Relaxed surfaces of YTa3O9 (P21/m)

Miller indices refer to the conventional cell with roughly a = 5.3 Å, b = 7.5 Å, c = 8.2 Å, beta = 92.4°. A slab's termination, or an adsorbate's site, needn't be the most stable one. Unless it was free, the lattice is the bulk crystal's, which may come from another functional.

A (10-2) slab (72 O, 24 Ta and 8 Y atoms), relaxed in r2SCAN:
104
Lattice="7.4489 0 0 0 13.0725 0 0 0 29.6771" pbc="T T F"
O 4.276 8.476 8.488
O 6.921 8.476 8.488
O 0.233 5.611 8.885
O 3.516 5.611 8.885
O 1.874 3.487 8.971
Y 5.599 6.732 9.148
O 5.599 4.159 9.325
O 0.312 11.252 9.277
O 3.437 11.252 9.277
O 5.599 12.834 9.256
O 3.982 1.876 9.593
O 7.216 1.876 9.593
Ta 0.079 3.818 9.593
Ta 3.67 3.818 9.593
O 1.874 8.811 9.846
Ta 0.003 9.491 9.874
Ta 3.746 9.491 9.874
Ta 3.804 13.07 9.929
Ta 7.393 13.07 9.929
O 1.874 0.214 9.956
Y 1.874 6.582 10.1
O 5.599 9.944 10.491
O 4.098 7.468 10.859
O 7.099 7.468 10.859
O 0.431 4.385 11.304
O 3.318 4.385 11.304
O 4.21 12.699 11.736
O 6.987 12.699 11.736
O 0.306 9.749 12.038
O 3.442 9.749 12.038
O 1.874 7.358 12.35
Y 5.599 10.713 12.579
Ta 3.783 7.758 12.748
Ta 7.415 7.758 12.748
O 5.599 3.77 12.771
O 0.426 2.179 12.904
O 3.323 2.179 12.904
O 5.599 8.479 13.043
O 1.874 12.769 13.213
Ta 3.763 4.126 13.294
Ta 7.435 4.126 13.294
O 4.125 6.031 13.393
O 7.072 6.031 13.393
Ta 0.077 0.498 13.479
Ta 3.672 0.498 13.479
Y 1.874 10.416 13.584
O 1.874 4.371 13.674
O 5.599 0.823 13.849
O 4.07 11.518 14.209
O 7.127 11.518 14.209
O 0.503 8.626 14.477
O 3.246 8.626 14.477
O 4.227 3.625 15.143
O 6.97 3.625 15.143
O 0.346 0.733 15.411
O 3.403 0.733 15.411
O 1.874 11.428 15.771
O 5.599 7.88 15.946
Y 5.599 1.835 16.036
Ta 3.802 11.754 16.14
Ta 7.396 11.754 16.14
O 0.401 6.221 16.227
O 3.348 6.221 16.227
Ta 0.039 8.125 16.325
Ta 3.71 8.125 16.325
O 5.599 12.555 16.407
O 1.874 3.772 16.576
O 4.15 10.072 16.716
O 7.048 10.072 16.716
O 1.874 8.481 16.849
Ta 0.059 4.493 16.872
Ta 3.69 4.493 16.872
Y 1.874 1.538 17.041
O 5.599 4.893 17.27
O 4.031 2.502 17.582
O 7.167 2.502 17.582
O 0.486 12.625 17.883
O 3.263 12.625 17.883
O 4.155 7.866 18.316
O 7.042 7.866 18.316
O 0.374 4.783 18.76
O 3.375 4.783 18.76
O 1.874 2.307 19.129
Y 5.599 5.67 19.52
Ta 0.022 2.761 19.746
Ta 3.727 2.761 19.746
O 5.599 12.037 19.663
Ta 0.08 12.254 19.69
Ta 3.669 12.254 19.69
O 5.599 3.44 19.774
Ta 3.803 8.433 20.027
Ta 7.395 8.433 20.027
O 0.257 10.375 20.027
O 3.491 10.375 20.027
O 4.037 0.999 20.342
O 7.161 0.999 20.342
O 1.874 8.092 20.295
O 1.874 12.49 20.363
Y 1.874 5.519 20.472
O 5.599 8.764 20.648
O 3.957 6.64 20.735
O 7.24 6.64 20.735
O 0.552 3.775 21.132
O 3.197 3.775 21.132

A (102) slab (72 O, 24 Ta and 8 Y atoms), relaxed in r2SCAN:
104
Lattice="7.4489 0 0 0 13.6256 0 0 0 27.5738" pbc="T T F"
O 4.107 12.872 7.517
O 7.066 12.872 7.517
O 1.862 5.923 7.87
O 4.005 7.654 8.242
O 7.168 7.654 8.242
O 0.225 3.815 8.494
O 3.499 3.815 8.494
O 5.587 5.349 8.541
Ta 0.102 5.773 8.635
Ta 3.622 5.773 8.635
O 1.862 9.253 8.736
O 5.587 9.898 8.651
Y 1.862 2.304 8.943
Ta 3.778 9.337 9.123
Ta 7.395 9.337 9.123
O 1.862 13.607 9.109
Ta 3.788 13.008 9.205
Ta 7.386 13.008 9.205
Y 5.587 3.13 9.381
O 4.042 1.387 9.651
O 7.131 1.387 9.651
O 0.432 11.182 9.842
O 3.292 11.182 9.842
O 5.587 12.706 10.051
O 0.373 5.939 10.414
O 3.351 5.939 10.414
O 4.072 8.705 10.84
O 7.101 8.705 10.84
O 1.862 2.056 11.132
O 4.224 3.458 11.327
O 6.95 3.458 11.327
Y 1.862 11.571 11.739
O 0.333 13.287 11.661
O 3.392 13.287 11.661
Ta 0.047 1.576 11.761
Ta 3.677 1.576 11.761
O 5.587 5.756 12.028
O 5.587 1.15 12.069
Ta 3.748 5.143 12.228
Ta 7.425 5.143 12.228
O 1.862 9.313 12.338
Y 5.587 12.503 12.305
O 1.862 4.704 12.351
Ta 3.737 8.725 12.744
Ta 7.436 8.725 12.744
O 4.063 10.789 12.844
O 7.111 10.789 12.844
O 0.493 6.95 13.105
O 3.232 6.95 13.105
O 5.587 8.445 13.307
O 0.415 1.796 13.572
O 3.309 1.796 13.572
O 4.14 4.467 14.002
O 7.034 4.467 14.002
O 1.862 11.444 14.267
O 4.217 12.939 14.469
O 6.956 12.939 14.469
O 0.338 9.1 14.73
O 3.386 9.1 14.73
Ta 0.013 11.164 14.83
Ta 3.711 11.164 14.83
O 5.587 1.56 15.223
O 5.587 10.577 15.236
Ta 0.024 1.12 15.345
Ta 3.701 1.12 15.345
Y 1.862 7.386 15.269
O 1.862 0.508 15.546
O 1.862 5.113 15.505
Ta 3.772 4.687 15.813
Ta 7.402 4.687 15.813
Y 5.587 8.318 15.835
O 4.057 6.602 15.913
O 7.116 6.602 15.913
O 0.499 2.805 16.246
O 3.225 2.805 16.246
O 5.587 4.208 16.442
O 0.348 11.184 16.734
O 3.377 11.184 16.734
O 4.098 0.325 17.16
O 7.075 0.325 17.16
O 1.862 7.183 17.523
O 4.156 8.707 17.731
O 7.017 8.707 17.731
O 0.318 4.877 17.923
O 3.407 4.877 17.923
Y 1.862 3.133 18.193
Ta 0.063 6.881 18.368
Ta 3.661 6.881 18.368
O 5.587 6.282 18.465
Ta 0.054 10.552 18.451
Ta 3.671 10.552 18.451
Y 5.587 3.959 18.631
O 5.587 10.636 18.838
Ta 3.827 0.49 18.939
Ta 7.347 0.49 18.939
O 1.862 9.991 18.923
O 1.862 0.915 19.033
O 3.95 2.448 19.079
O 7.223 2.448 19.079
O 0.281 12.235 19.332
O 3.443 12.235 19.332
O 5.587 0.34 19.704
O 0.383 7.017 20.057
O 3.341 7.017 20.057
